Relaxed crystal structures

Hg3CrSe2F6 (P-3m1), relaxed in r2SCAN+U+rVV10:
{"group": "P-3m1", "cell": {"a": 7.54, "c": 4.48}, "sites": [["Hg", "3e", 0.5, 0, 0], ["Cr", "1b", 0, 0, 0.5], ["Se", "2d", "1/3", "2/3", 0.2661], ["F", "6i", 0.1155, 0.8845, 0.2701]]}

Rb2NaCrF5 (P4/mmm), relaxed in r2SCAN+U+rVV10:
{"group": "P4/mmm", "cell": {"a": 5.973, "c": 4.225}, "sites": [["Cr", "1a", 0, 0, 0], ["Na", "1c", 0.5, 0.5, 0], ["Rb", "2e", 0, 0.5, 0.5], ["F", "4j", 0.2266, 0.2266, 0], ["F", "1d", 0.5, 0.5, 0.5]]}

RbCaCrF5 (Pmmm), relaxed in r2SCAN+U+rVV10:
{"group": "Pmmm", "cell": {"a": 6.039, "b": 5.796, "c": 4.386}, "sites": [["Cr", "1a", 0, 0, 0], ["Ca", "1f", 0.5, 0.5, 0], ["Rb", "1g", 0, 0.5, 0.5], ["F", "4y", 0.2174, 0.2436, 0], ["F", "1h", 0.5, 0.5, 0.5]]}

Rb2NaCrF5 (I4/mmm), relaxed in r2SCAN+U+rVV10:
{"group": "I4/mmm", "cell": {"a": 5.889, "c": 16.859}, "sites": [["Cr", "4e", 0, 0, 0.1143], ["Na", "4e", 0, 0, 0.3666], ["Rb", "4c", 0, 0.5, 0], ["Rb", "4d", 0, 0.5, 0.25], ["F", "16m", 0.2362, 0.2362, 0.1118], ["F", "4e", 0, 0, 0.2407]]}

Cs2NaCrF5 (I4/mmm), relaxed in r2SCAN+U+rVV10:
{"group": "I4/mmm", "cell": {"a": 5.981, "c": 18.097}, "sites": [["Cr", "4e", 0, 0, 0.1218], ["Na", "4e", 0, 0, 0.3604], ["Cs", "4c", 0, 0.5, 0], ["Cs", "4d", 0, 0.5, 0.25], ["F", "16m", 0.2337, 0.2337, 0.1168], ["F", "4e", 0, 0, 0.2409]]}

Cs2KCrF5 (I4/mmm), relaxed in r2SCAN+U+rVV10:
{"group": "I4/mmm", "cell": {"a": 6.329, "c": 17.738}, "sites": [["Cr", "4e", 0, 0, 0.1151], ["K", "4e", 0, 0, 0.3718], ["Cs", "4c", 0, 0.5, 0], ["Cs", "4d", 0, 0.5, 0.25], ["F", "16m", 0.2199, 0.2199, 0.112], ["F", "4e", 0, 0, 0.2359]]}

Rb2LiCrF5 (I4/mmm), relaxed in r2SCAN+U+rVV10:
{"group": "I4/mmm", "cell": {"a": 5.653, "c": 16.808}, "sites": [["Cr", "4e", 0, 0, 0.1211], ["Li", "4e", 0, 0, 0.3579], ["Rb", "4c", 0, 0.5, 0], ["Rb", "4d", 0, 0.5, 0.25], ["F", "16m", 0.2467, 0.2467, 0.117], ["F", "4e", 0, 0, 0.2494]]}

RbBaCrF5 (I4/mmm), relaxed in r2SCAN+U+rVV10:
{"group": "I4/mmm", "cell": {"a": 5.846, "c": 15.567}, "sites": [["Cr", "4e", 0, 0, 0.1157], ["Rb", "4c", 0, 0.5, 0], ["Ba", "4d", 0, 0.5, 0.25], ["F", "16m", 0.2336, 0.2336, 0.1247], ["F", "4e", 0, 0, 0.2505]]}

CsBaCrF5 (I4/mmm), relaxed in r2SCAN+U+rVV10:
{"group": "I4/mmm", "cell": {"a": 5.894, "c": 16.45}, "sites": [["Cr", "4e", 0, 0, 0.1262], ["Cs", "4c", 0, 0.5, 0], ["Ba", "4d", 0, 0.5, 0.25], ["F", "16m", 0.232, 0.232, 0.1329], ["F", "4e", 0, 0, 0.2525]]}

CsSrCrF5 (I4/mmm), relaxed in r2SCAN+U+rVV10:
{"group": "I4/mmm", "cell": {"a": 5.721, "c": 16.197}, "sites": [["Cs", "4c", 0, 0.5, 0], ["Sr", "4d", 0, 0.5, 0.25], ["Cr", "4e", 0, 0, 0.1299], ["F", "4e", 0, 0, 0.2549], ["F", "16m", 0.2376, 0.2376, 0.139]]}

FrBaCrF5 (I4/mmm), relaxed in r2SCAN+U+rVV10:
{"group": "I4/mmm", "cell": {"a": 5.915, "c": 16.811}, "sites": [["Cr", "4e", 0, 0, 0.1299], ["Fr", "4c", 0, 0.5, 0], ["Ba", "4d", 0, 0.5, 0.25], ["F", "16m", 0.2314, 0.2314, 0.136], ["F", "4e", 0, 0, 0.2532]]}

FrRaCrF5 (I4/mmm), relaxed in r2SCAN+U+rVV10:
{"group": "I4/mmm", "cell": {"a": 6.016, "c": 16.932}, "sites": [["Cr", "4e", 0, 0, 0.1277], ["Fr", "4c", 0, 0.5, 0], ["Ra", "4d", 0, 0.5, 0.25], ["F", "16m", 0.2281, 0.2281, 0.1329], ["F", "4e", 0, 0, 0.2517]]}

Cs2KCrF6 (Fm-3m), relaxed in r2SCAN+U+rVV10:
{"group": "Fm-3m", "cell": {"a": 8.919}, "sites": [["Cr", "4a", 0, 0, 0], ["K", "4b", 0.5, 0.5, 0.5], ["Cs", "8c", 0.25, 0.25, 0.25], ["F", "24e", 0.2151, 0, 0]]}

FrRaCrF5 (Pmmm), relaxed in r2SCAN+U+rVV10:
{"group": "Pmmm", "cell": {"a": 6.473, "b": 5.808, "c": 4.277}, "sites": [["Cr", "1a", 0, 0, 0], ["Fr", "1d", 0.5, 0, 0.5], ["Ra", "1g", 0, 0.5, 0.5], ["F", "4y", 0.2096, 0.2558, 0], ["F", "1c", 0, 0, 0.5]]}

FrRaCrF5 (I4/mmm), relaxed in r2SCAN+U+rVV10:
{"group": "I4/mmm", "cell": {"a": 6.259, "c": 16.823}, "sites": [["Cr", "4e", 0, 0, 0.1022], ["Ra", "4c", 0, 0.5, 0], ["Fr", "4d", 0, 0.5, 0.25], ["F", "16m", 0.2223, 0.2223, 0.0952], ["F", "4e", 0, 0, 0.2241]]}
